Relaxed structures from a DFT study of AlCl3 adsorbed on hydroxylated MgO(111), with 13.1 bridging OH per nm²

They can include metastable forms and reference structures, such as a clean host or a free molecule. Learned potentials proposed many of the starting structures, and made any amorphous part.

A slab (AlCl3H24Mg36O48), relaxed in r2SCAN+rVV10 with the first 36 atoms held:
112
Lattice="10.2758 0 0 -5.1379 8.8991 0 0 0 30" pbc="T T F"
H 0.854 1.482 5
H 5.992 1.482 5
H 3.423 2.966 5
H 8.561 2.966 5
H 0.854 4.449 5
H 5.992 4.449 5
H -1.714 5.932 5
H 3.423 5.932 5
H 0.854 7.415 5
H 5.992 7.415 5
H -1.714 8.898 5
H 3.424 8.898 5
O 0.855 1.48 5.954
O 5.993 1.48 5.954
O 3.424 2.963 5.954
O 8.562 2.963 5.954
O 0.855 4.446 5.954
O 5.993 4.446 5.954
O -1.714 5.929 5.954
O 3.424 5.929 5.954
O 0.855 7.412 5.954
O 5.993 7.412 5.954
O -1.714 8.896 5.954
O 3.424 8.896 5.954
Mg 2.567 1.48 7.016
Mg 7.705 1.48 7.016
Mg -0.002 2.963 7.016
Mg 5.136 2.963 7.016
Mg 2.567 4.446 7.016
Mg 7.705 4.446 7.016
Mg -0.002 5.93 7.016
Mg 5.136 5.93 7.016
Mg -2.57 7.413 7.016
Mg 2.567 7.413 7.016
Mg -0.002 8.896 7.016
Mg 5.136 8.896 7.016
O 4.274 1.48 8.24
O 9.42 1.48 8.237
O 1.711 2.961 8.239
O 6.848 2.963 8.232
O -0.855 4.441 8.238
O 4.28 4.447 8.232
O 1.711 5.931 8.232
O 6.849 5.927 8.23
O -0.857 7.413 8.231
O 4.281 7.417 8.236
O -3.427 8.897 8.238
O 1.708 8.896 8.233
Mg 0.855 1.484 9.441
Mg 3.429 2.968 9.449
Mg 8.556 2.967 9.448
Mg 0.855 4.457 9.447
Mg 5.987 7.395 9.433
Mg -1.705 8.894 9.441
Mg 3.416 8.892 9.445
Mg 5.992 1.481 9.453
Mg 5.992 4.444 9.453
Mg -1.712 5.924 9.45
Mg 3.423 5.931 9.453
Mg 0.855 7.413 9.453
O 7.703 1.48 10.64
O 2.569 4.454 10.641
O -2.566 7.4 10.632
O 0.006 0.014 10.672
O 5.128 0.001 10.664
O 2.541 1.474 10.699
O 0.012 2.942 10.685
O 5.133 2.961 10.658
O 7.71 4.443 10.659
O -0.003 5.931 10.656
O 5.137 5.932 10.655
O 2.569 7.417 10.659
Mg 9.388 1.479 11.834
Mg 1.718 3.027 11.845
Mg -3.434 8.807 11.779
Mg 4.301 1.49 11.904
Mg 6.862 2.963 11.895
Mg 4.283 4.446 11.89
Mg -0.861 4.464 11.913
Mg 1.703 5.944 11.895
Mg 6.844 5.914 11.895
Mg -0.86 7.426 11.884
Mg 4.272 7.399 11.911
Mg 1.722 8.898 11.896
O 8.601 0.017 12.919
O 3.343 0.053 12.947
O 6.008 1.48 12.942
O -1.67 2.944 12.921
O 3.401 2.955 12.933
O 5.995 4.434 12.94
O 0.853 4.452 12.924
O 3.413 5.917 12.942
O -1.722 5.961 12.941
O -4.281 7.42 12.913
O 0.84 7.434 12.941
H 2.018 1.277 13.35
O 1.048 1.49 13.343
H 8.554 0.113 13.872
H 6.012 1.485 13.898
H 8.538 2.849 13.872
H 3.353 3.105 13.879
H 0.953 4.401 13.876
H 5.992 4.454 13.895
H -1.716 5.918 13.895
H 3.42 5.927 13.897
H 0.869 7.398 13.896
H -4.184 7.495 13.864
H -1.774 8.714 13.878
Al 0.78 1.533 15.119
Cl 9.015 1.506 15.764
Cl 1.748 3.301 15.871
Cl -3.349 8.686 15.877

A slab (AlCl3H24Mg36O48), relaxed in r2SCAN+rVV10 with the first 36 atoms held:
112
Lattice="10.2758 0 0 -5.1379 8.8991 0 0 0 30" pbc="T T F"
H 0.854 1.482 5
H 5.992 1.482 5
H 3.423 2.966 5
H 8.561 2.966 5
H 0.854 4.449 5
H 5.992 4.449 5
H -1.714 5.932 5
H 3.423 5.932 5
H 0.854 7.415 5
H 5.992 7.415 5
H -1.714 8.898 5
H 3.424 8.898 5
O 0.855 1.48 5.954
O 5.993 1.48 5.954
O 3.424 2.963 5.954
O 8.562 2.963 5.954
O 0.855 4.446 5.954
O 5.993 4.446 5.954
O -1.714 5.929 5.954
O 3.424 5.929 5.954
O 0.855 7.412 5.954
O 5.993 7.412 5.954
O -1.714 8.896 5.954
O 3.424 8.896 5.954
Mg 2.567 1.48 7.016
Mg 7.705 1.48 7.016
Mg -0.002 2.963 7.016
Mg 5.136 2.963 7.016
Mg 2.567 4.446 7.016
Mg 7.705 4.446 7.016
Mg -0.002 5.93 7.016
Mg 5.136 5.93 7.016
Mg -2.57 7.413 7.016
Mg 2.567 7.413 7.016
Mg -0.002 8.896 7.016
Mg 5.136 8.896 7.016
O 4.273 1.479 8.244
O 9.417 1.48 8.233
O 1.714 2.957 8.242
O 6.849 2.964 8.227
O -0.854 4.441 8.234
O 4.281 4.448 8.228
O -3.423 5.934 8.235
O 1.712 5.93 8.229
O -0.859 7.414 8.237
O 4.281 7.417 8.233
O -3.426 8.898 8.242
O 1.703 8.895 8.233
Mg 0.855 1.484 9.441
Mg 5.991 1.483 9.45
Mg 3.434 2.976 9.447
Mg 8.555 2.969 9.437
Mg 0.86 4.449 9.448
Mg -1.714 5.926 9.448
Mg 5.991 7.405 9.446
Mg 3.409 8.884 9.433
Mg 5.994 4.449 9.453
Mg 3.425 5.928 9.452
Mg 0.857 7.409 9.451
Mg -1.711 8.894 9.458
O 7.692 1.475 10.633
O 5.143 2.97 10.639
O -2.562 4.445 10.65
O 2.571 4.449 10.641
O 0.003 5.921 10.64
O 5.141 5.935 10.648
O 0.001 0.016 10.656
O 2.551 1.459 10.721
O 0.011 2.935 10.679
O -2.56 7.431 10.674
O 2.565 7.416 10.651
O -0.028 8.898 10.687
Mg 9.347 1.436 11.782
Mg -3.47 8.88 11.841
Mg 4.321 1.537 11.878
Mg 1.762 3.005 11.872
Mg 6.871 2.973 11.893
Mg -0.854 4.451 11.881
Mg 4.299 4.454 11.908
Mg 1.72 5.925 11.901
Mg 6.846 5.937 11.908
Mg -0.835 7.366 11.862
Mg 4.267 7.396 11.894
Mg 1.709 8.887 11.915
O 8.585 0.005 12.916
O 6.025 1.495 12.923
O -1.633 2.921 12.921
O 3.443 2.981 12.909
O 0.854 4.436 12.926
O 6.022 4.443 12.937
O -1.708 5.912 12.915
O 3.425 5.927 12.935
O 0.853 7.401 12.925
O 5.976 7.439 12.895
O 0.788 1.66 13.289
H 0.073 2.34 13.364
Cl 3.375 0.013 13.633
H 8.665 0.022 13.87
H 5.888 1.486 13.869
H 3.36 2.88 13.87
H 8.531 2.967 13.875
H 5.977 4.445 13.891
H 0.82 4.464 13.883
H 3.434 5.923 13.89
H -1.708 6.002 13.867
H 0.77 7.438 13.876
H -4.283 7.534 13.852
Al 1.19 1.566 15.066
O 2.688 2.317 15.49
Cl -0.335 2.962 15.84
Cl -4.492 8.555 15.888
H 2.661 2.892 16.257

A slab (H24Mg36O48), relaxed in r2SCAN+rVV10 with the first 36 atoms held:
108
Lattice="10.2758 0 0 -5.1379 8.8991 0 0 0 26" pbc="T T F"
H 0.854 1.482 5
H 5.992 1.482 5
H 3.423 2.966 5
H 8.561 2.966 5
H 0.854 4.449 5
H 5.992 4.449 5
H -1.714 5.932 5
H 3.423 5.932 5
H 0.854 7.415 5
H 5.992 7.415 5
H -1.714 8.898 5
H 3.424 8.898 5
O 0.855 1.48 5.954
O 5.993 1.48 5.954
O 3.424 2.963 5.954
O 8.562 2.963 5.954
O 0.855 4.446 5.954
O 5.993 4.446 5.954
O -1.714 5.929 5.954
O 3.424 5.929 5.954
O 0.855 7.412 5.954
O 5.993 7.412 5.954
O -1.714 8.896 5.954
O 3.424 8.896 5.954
Mg 2.567 1.48 7.016
Mg 7.705 1.48 7.016
Mg -0.002 2.963 7.016
Mg 5.136 2.963 7.016
Mg 2.567 4.446 7.016
Mg 7.705 4.446 7.016
Mg -0.002 5.93 7.016
Mg 5.136 5.93 7.016
Mg -2.57 7.413 7.016
Mg 2.567 7.413 7.016
Mg -0.002 8.896 7.016
Mg 5.136 8.896 7.016
O 4.28 1.48 8.235
O 9.418 1.48 8.235
O 1.711 2.963 8.235
O 6.849 2.963 8.235
O -0.858 4.447 8.235
O 4.28 4.447 8.235
O 1.711 5.93 8.235
O 6.849 5.93 8.235
O -0.858 7.413 8.235
O 4.28 7.413 8.235
O -3.427 8.896 8.235
O 1.711 8.896 8.235
Mg 0.854 1.48 9.447
Mg 5.992 1.48 9.448
Mg 3.423 2.964 9.448
Mg 8.561 2.963 9.448
Mg 0.855 4.446 9.448
Mg 5.993 4.447 9.448
Mg -1.715 5.929 9.448
Mg 3.424 5.93 9.448
Mg 0.855 7.413 9.448
Mg 5.993 7.413 9.447
Mg -1.715 8.896 9.448
Mg 3.423 8.896 9.447
O 2.567 1.48 10.661
O 7.705 1.48 10.661
O -0.002 2.964 10.659
O 5.136 2.963 10.66
O 2.567 4.447 10.66
O 7.705 4.447 10.66
O -0.002 5.93 10.66
O 5.136 5.93 10.661
O -2.57 7.413 10.659
O 2.567 7.413 10.659
O -0.002 8.896 10.66
O 5.136 8.896 10.66
Mg 4.28 1.48 11.879
Mg 9.417 1.48 11.879
Mg 1.711 2.963 11.879
Mg 6.849 2.964 11.879
Mg -0.858 4.447 11.878
Mg 4.279 4.446 11.879
Mg 1.71 5.93 11.878
Mg 6.848 5.93 11.879
Mg -0.858 7.413 11.878
Mg 4.28 7.413 11.879
Mg -3.427 8.897 11.879
Mg 1.711 8.897 11.879
O 0.853 1.482 12.941
O 5.992 1.48 12.941
O 3.423 2.964 12.941
O 8.562 2.963 12.941
O 0.855 4.447 12.942
O 5.993 4.446 12.941
O -1.714 5.929 12.942
O 3.423 5.93 12.941
O 0.854 7.413 12.942
O 5.994 7.414 12.941
O -1.715 8.896 12.941
O 3.423 8.894 12.941
H 0.842 1.49 13.894
H 5.99 1.481 13.895
H -1.71 2.973 13.894
H 3.425 2.965 13.895
H 5.993 4.445 13.895
H 0.859 4.452 13.895
H -1.712 5.923 13.895
H 3.413 5.929 13.894
H -4.269 7.418 13.894
H 0.848 7.414 13.895
H -1.708 8.888 13.894
H 3.421 8.88 13.894
